Relaxed structures: Pm-3m PrCd(110) on R-3m KNdTe2(10-14)

6 cells of PrCd(110) on 3 of KNdTe2(10-14), with [1-12] along [20-2-1]; the film is strained by +3.4% and +2.8% in the plane and −3.0% along its normal. The learned potential PET-MAD placed the film on the substrate, for up to three pairs of terminations. DFT then relaxed up to 6 Å on each side of the interface, with the rest of the substrate held and the rest of the film rigid, and the same atoms of each slab alone.

The interface (30 Cd, 21 K, 21 Nd, 30 Pr and 42 Te atoms), relaxed in r2SCAN+rVV10:
144
Lattice="0 9.6962 0 -13.7868 0 0 0 0 48" pbc="T T F"
Te -11.484 8.787 6.888
Te -6.888 8.787 6.888
Te -2.292 8.787 6.888
K -13.781 6.153 7.057
K -9.186 6.153 7.057
K -4.59 6.153 7.057
Te -11.488 3.461 7.215
Te -6.892 3.461 7.215
Te -2.297 3.461 7.215
Nd -13.784 1.187 7.299
Nd -9.188 1.187 7.299
Nd -4.592 1.187 7.299
Te -9.192 1.319 10.429
Te -4.596 1.319 10.429
Te -0.001 1.319 10.429
K -11.489 8.402 10.441
K -6.893 8.402 10.441
K -2.298 8.402 10.441
Nd -11.489 3.588 10.451
Nd -6.894 3.588 10.451
Nd -2.298 3.588 10.451
Te -9.196 5.808 10.582
Te -4.6 5.808 10.582
Te -0.004 5.808 10.582
Te -11.489 3.623 13.707
Te -6.893 3.623 13.707
Te -2.298 3.623 13.707
K -9.191 0.984 13.847
K -4.596 0.984 13.847
K 0 0.984 13.847
Nd -9.191 5.832 13.847
Nd -4.596 5.832 13.847
Nd 0 5.832 13.847
Te -11.489 8.041 13.988
Te -6.893 8.041 13.988
Te -2.298 8.041 13.988
Te -9.191 5.801 17.038
Te -4.596 5.801 17.038
Te 0 5.801 17.038
K -11.489 3.162 17.178
K -6.893 3.162 17.178
K -2.298 3.162 17.178
Nd -11.489 8.01 17.178
Nd -6.893 8.01 17.178
Nd -2.298 8.01 17.178
Te -9.191 0.523 17.319
Te -4.596 0.523 17.319
Te 0 0.523 17.319
Te -11.489 7.979 20.369
Te -6.893 7.979 20.369
Te -2.298 7.979 20.369
Nd -9.191 0.492 20.509
Nd -4.596 0.492 20.509
Nd 0 0.492 20.509
K -9.191 5.34 20.509
K -4.596 5.34 20.509
K 0 5.34 20.509
Te -11.489 2.701 20.65
Te -6.893 2.701 20.65
Te -2.298 2.701 20.65
Te -13.731 0.522 23.665
Te -9.227 0.506 23.689
Te -4.595 0.499 23.7
Nd -6.908 2.694 23.849
Nd -2.284 2.709 23.802
K -11.519 7.55 23.843
Nd -11.465 2.778 23.857
Te -4.595 4.879 23.946
Te -9.168 4.976 23.937
K -6.839 7.569 23.875
K -2.299 7.568 23.942
Te -0.003 4.935 24.022
K -13.578 0.291 26.922
Te -2.215 2.548 26.937
Nd -4.579 4.634 27.05
K -9.283 9.617 26.953
K -4.555 0.115 27.089
Te -7.091 2.597 27.087
Nd -9.067 5.14 27.069
Nd -0.126 4.908 27.196
Te -11.336 2.936 27.323
Te -11.66 7.183 27.526
Te -6.587 7.067 27.625
Te -2.384 7.077 27.652
Pr -9.123 2.394 29.997
Pr -2.358 2.402 30.12
Cd -5.663 2.756 30.057
Pr -0.087 8.415 30.05
Cd -12.708 2.071 30.207
Pr -11.405 5.305 30.172
Pr -4.431 5.877 30.203
Cd -1.104 5.391 30.327
Cd -8.033 5.523 30.256
Cd -10.398 8.798 30.28
Pr -6.959 8.927 30.256
Cd -3.391 8.986 30.371
Cd -1.167 0.722 32.726
Pr -11.516 0.728 32.783
Cd -8.163 0.794 32.844
Pr -4.67 0.817 32.772
Pr -13.703 3.949 32.845
Cd -10.158 3.935 32.826
Pr -6.804 3.984 32.832
Cd -3.376 3.978 32.794
Cd -12.546 7.176 32.75
Cd -5.707 7.286 32.82
Pr -9.145 7.184 32.85
Pr -2.256 7.207 32.952
Cd -12.623 2.348 35.462
Pr -9.176 2.348 35.462
Cd -5.73 2.348 35.462
Pr -2.283 2.348 35.462
Pr -11.474 5.58 35.462
Cd -8.027 5.58 35.462
Pr -4.581 5.58 35.462
Cd -1.134 5.58 35.462
Pr -13.772 8.812 35.462
Cd -10.325 8.812 35.462
Pr -6.878 8.812 35.462
Cd -3.432 8.812 35.462
Pr -11.479 0.725 38.123
Pr -4.586 0.725 38.123
Pr -13.777 3.957 38.123
Pr -6.883 3.957 38.123
Pr -9.181 7.189 38.123
Pr -2.288 7.189 38.123
Cd -8.028 0.733 38.278
Cd -1.135 0.733 38.278
Cd -10.326 3.965 38.278
Cd -3.433 3.965 38.278
Cd -12.624 7.197 38.278
Cd -5.73 7.197 38.278
Cd -12.616 2.354 40.762
Cd -5.723 2.354 40.762
Cd -8.02 5.586 40.762
Cd -1.127 5.586 40.762
Cd -10.318 8.818 40.762
Cd -3.425 8.818 40.762
Pr -9.174 2.35 40.88
Pr -2.281 2.35 40.88
Pr -11.472 5.582 40.88
Pr -4.578 5.582 40.88
Pr -13.77 8.814 40.88
Pr -6.876 8.814 40.88

The strained slab of Pm-3m PrCd(110) alone (30 Cd and 30 Pr atoms), relaxed in r2SCAN+rVV10:
60
Lattice="0 9.6962 0 -13.7868 0 0 0 0 24" pbc="T T F"
Cd -12.598 2.405 6.777
Pr -9.152 2.405 6.79
Cd -5.705 2.404 6.777
Pr -2.259 2.405 6.79
Pr -11.451 5.637 6.79
Cd -8.003 5.637 6.777
Pr -4.558 5.637 6.79
Cd -1.11 5.637 6.777
Pr -13.747 8.869 6.79
Cd -10.3 8.869 6.776
Pr -6.854 8.869 6.79
Cd -3.407 8.869 6.776
Cd -8.012 0.781 9.341
Cd -1.119 0.782 9.341
Cd -10.31 4.014 9.341
Cd -3.417 4.014 9.341
Cd -12.609 7.246 9.342
Cd -5.716 7.246 9.342
Pr -11.456 0.782 9.353
Pr -4.562 0.782 9.353
Pr -13.754 4.014 9.353
Pr -6.861 4.014 9.353
Pr -9.159 7.247 9.353
Pr -2.266 7.247 9.353
Cd -12.602 2.402 11.995
Pr -9.156 2.402 11.995
Cd -5.709 2.402 11.995
Pr -2.262 2.402 11.995
Pr -11.454 5.634 11.995
Cd -8.007 5.634 11.995
Pr -4.56 5.634 11.995
Cd -1.113 5.634 11.995
Pr -13.751 8.866 11.995
Cd -10.305 8.866 11.995
Pr -6.858 8.866 11.995
Cd -3.411 8.866 11.995
Pr -11.458 0.779 14.656
Pr -4.565 0.779 14.656
Pr -13.756 4.011 14.656
Pr -6.863 4.011 14.656
Pr -9.161 7.243 14.656
Pr -2.267 7.243 14.656
Cd -8.008 0.787 14.811
Cd -1.114 0.787 14.811
Cd -10.306 4.019 14.811
Cd -3.412 4.019 14.811
Cd -12.603 7.251 14.811
Cd -5.71 7.251 14.811
Cd -12.596 2.408 17.295
Cd -5.702 2.408 17.295
Cd -8 5.64 17.295
Cd -1.107 5.64 17.295
Cd -10.298 8.872 17.295
Cd -3.404 8.872 17.295
Pr -9.153 2.404 17.413
Pr -2.26 2.404 17.413
Pr -11.451 5.636 17.413
Pr -4.558 5.636 17.413
Pr -13.749 8.868 17.413
Pr -6.856 8.868 17.413
